Relaxed surfaces of HfZr3C4 (R-3m)

Miller indices refer to the conventional cell with roughly a = 3.3 Å, c = 32.5 Å. A slab's termination, or an adsorbate's site, needn't be the most stable one. Unless it was free, the lattice is the bulk crystal's, which may come from another functional.

A (01-18) slab (20 C, 5 Hf and 15 Zr atoms), relaxed in r2SCAN:
40
Lattice="3.319 0 0 0 13.2769 0 0 0 24.421" pbc="T T F"
C 0 3.334 7.533
C 0 9.922 7.538
C 0 13.27 7.522
Zr 1.66 1.666 7.584
Zr 1.66 5.001 7.605
C 0 6.667 7.561
Hf 1.66 8.291 7.635
Zr 1.66 11.6 7.585
C 1.66 1.668 9.835
C 1.66 11.611 9.837
Zr 0 0.001 9.866
Zr 0 3.333 9.878
C 1.66 5.003 9.861
Hf 0 6.637 9.892
C 1.66 8.275 9.851
Zr 0 9.949 9.884
C 0 0.007 12.206
Zr 1.66 1.673 12.207
C 0 3.345 12.22
Hf 1.66 4.98 12.211
C 0 6.615 12.201
Zr 1.66 8.287 12.214
C 0 9.953 12.215
Zr 1.66 11.618 12.211
Zr 0 0.011 14.537
Hf 0 3.323 14.529
Zr 0 6.627 14.543
C 1.66 1.685 14.57
C 1.66 4.957 14.56
C 1.66 8.292 14.587
Zr 0 9.959 14.555
C 1.66 11.625 14.584
Hf 1.66 1.669 16.786
Zr 1.66 4.959 16.816
Zr 1.66 8.294 16.837
Zr 1.66 11.637 16.836
C 0 0.038 16.883
C 0 3.293 16.86
C 0 6.626 16.888
C 0 9.966 16.899

A (0 1 -1 11) slab (40 C, 10 Hf and 30 Zr atoms), relaxed in r2SCAN:
80
Lattice="6.638 0 0 1.6595 15.1196 0 0 0 25.3047" pbc="T T F"
Zr 6.638 12.088 7.494
C 1.507 13.49 7.811
C 5.131 13.49 7.815
Zr 3.319 14.942 8.093
Zr 6.638 15.101 8.138
C 3.299 1.546 8.361
C 6.659 1.545 8.366
Hf 1.659 3.082 8.668
Hf 4.979 3.114 8.692
C 3.318 4.714 8.837
C 6.639 4.718 8.83
Zr 1.66 6.327 9.129
Zr 4.98 6.34 9.114
C 3.322 7.998 9.306
C 6.633 7.973 9.311
Zr 1.688 9.601 9.612
Zr 4.952 9.602 9.616
C 6.639 11.3 9.563
C 3.316 11.195 9.872
Zr 1.686 12.926 10.028
Zr 4.952 12.928 10.028
C 3.319 14.57 10.282
C 6.637 14.623 10.383
Hf 3.316 1.087 10.64
Hf 6.641 1.087 10.64
C 1.659 2.711 10.885
C 4.979 2.727 10.857
Zr 3.323 4.356 11.153
Zr 6.634 4.357 11.153
C 1.662 6.009 11.354
C 4.977 6.006 11.366
Zr 3.317 7.632 11.632
Zr 6.64 7.651 11.618
C 1.647 9.299 11.839
C 4.992 9.303 11.836
Zr 3.319 10.958 12.111
Zr 6.638 10.953 12.145
C 1.644 12.592 12.387
C 4.994 12.591 12.39
Hf 6.638 14.203 12.618
Hf 3.319 14.218 12.687
C 3.304 0.71 12.915
C 6.653 0.709 12.917
Zr 1.66 2.349 13.16
Zr 4.978 2.343 13.194
C 3.306 3.999 13.469
C 6.651 4.002 13.465
Zr 1.657 5.65 13.687
Zr 4.981 5.669 13.673
C 3.321 7.295 13.939
C 6.635 7.292 13.95
Zr 1.663 8.944 14.152
Zr 4.975 8.945 14.152
C 3.319 10.574 14.448
C 6.638 10.59 14.42
Hf 1.657 12.214 14.664
Hf 4.981 12.214 14.664
C 3.32 13.797 14.922
C 6.638 13.851 15.023
Zr 3.346 0.373 15.276
Zr 6.611 0.375 15.276
C 4.982 2.106 15.433
C 1.659 2.001 15.741
Zr 3.346 3.699 15.688
Zr 6.609 3.7 15.692
C 1.664 5.328 15.993
C 4.976 5.304 15.998
Zr 3.318 6.961 16.19
Zr 6.638 6.974 16.176
C 1.659 8.584 16.475
C 4.979 8.587 16.468
Hf 3.319 10.187 16.613
Hf 6.639 10.219 16.637
C 1.639 11.757 16.939
C 4.999 11.756 16.944
Zr 3.319 13.32 17.166
Zr 6.638 13.479 17.211
C 1.812 14.93 17.494
C 4.826 14.931 17.49
Zr 1.659 1.213 17.811

A (01-15) slab (32 C, 8 Hf and 24 Zr atoms), relaxed in r2SCAN:
64
Lattice="6.638 0 0 1.6595 11.8522 0 0 0 25.5164" pbc="T T F"
Zr 4.981 2.61 7.504
C 3.473 1.222 7.879
C 6.485 1.22 7.869
Zr 3.321 11.63 8.21
Zr 6.639 11.471 8.261
C 4.959 9.909 8.541
C 1.679 9.911 8.553
Hf 3.319 8.384 8.94
Hf 6.638 8.355 8.963
C 1.66 6.762 9.189
C 4.976 6.784 9.2
C 4.98 3.487 9.543
Zr 6.666 5.177 9.548
Zr 3.294 5.19 9.556
C 1.654 3.603 9.861
Zr 3.291 1.881 10.066
Zr 6.666 1.882 10.069
C 1.66 0.253 10.373
C 4.978 0.202 10.481
Zr 1.662 10.462 10.82
Zr 4.976 10.462 10.819
C 3.317 8.812 11.144
C 6.642 8.795 11.116
Hf 1.656 7.225 11.489
Hf 4.983 7.207 11.477
C 3.332 5.595 11.757
C 6.627 5.6 11.769
Zr 1.662 3.943 12.087
Zr 4.976 3.953 12.121
C 3.335 2.332 12.416
C 6.622 2.328 12.408
Zr 4.979 0.706 12.721
Zr 1.659 0.69 12.795
C 1.675 10.92 13.109
C 4.963 10.916 13.1
Zr 3.321 9.295 13.395
Zr 6.635 9.305 13.43
C 1.671 7.648 13.747
C 4.966 7.653 13.759
Hf 3.315 6.041 14.04
Hf 6.642 6.024 14.028
C 4.981 4.437 14.372
C 1.656 4.453 14.4
Zr 3.321 2.787 14.697
Zr 6.635 2.786 14.697
C 1.66 1.194 15.035
C 4.978 1.143 15.144
Zr 1.632 11.367 15.447
Zr 5.007 11.367 15.45
C 6.644 9.645 15.656
Zr 1.631 8.071 15.969
Zr 5.004 8.058 15.96
C 3.317 9.762 15.973
C 3.321 6.464 16.316
C 6.638 6.486 16.328
Hf 1.659 4.893 16.553
Hf 4.978 4.864 16.576
C 3.339 3.339 16.975
C 6.618 3.338 16.963
Zr 4.977 1.619 17.307
Zr 1.659 1.778 17.256
C 0.153 0.176 17.647
C 3.165 0.174 17.638
Zr 3.317 10.638 18.012
